Relaxed surfaces of Ca2La2AlSi3 (Imm2)

Miller indices refer to the conventional cell with roughly a = 4.5 Å, b = 8.0 Å, c = 11.1 Å. A slab's termination, or an adsorbate's site, needn't be the most stable one. Unless it was free, the lattice is the bulk crystal's, which may come from another functional.

A (001) slab (3 Al, 6 Ca, 6 La and 9 Si atoms), relaxed in PBEsol with the first 8 atoms held:
24
Lattice="4.4898 0 0 0 8.0289 0 0 0 29.7672" pbc="T T F"
La 2.245 2.087 13.326
La 2.245 5.942 13.326
Al 0 0 14.155
Si 0 4.014 14.201
Si 0 2.03 15.656
Si 0 5.999 15.656
Ca 2.245 0 16.441
Ca 2.245 4.014 16.412
La 0 1.914 7.892
La 0 6.115 7.892
Al 2.245 4.014 8.569
Si 2.245 0 8.716
Si 2.245 2.002 10.129
Si 2.245 6.027 10.129
Ca 0 0 10.935
Ca 0 4.014 10.93
La 0 1.926 18.829
La 0 6.103 18.829
Si 2.245 0 19.727
Al 2.245 4.014 19.66
Si 2.245 1.981 21.171
Si 2.245 6.048 21.171
Ca 0 0 21.895
Ca 0 4.014 21.878
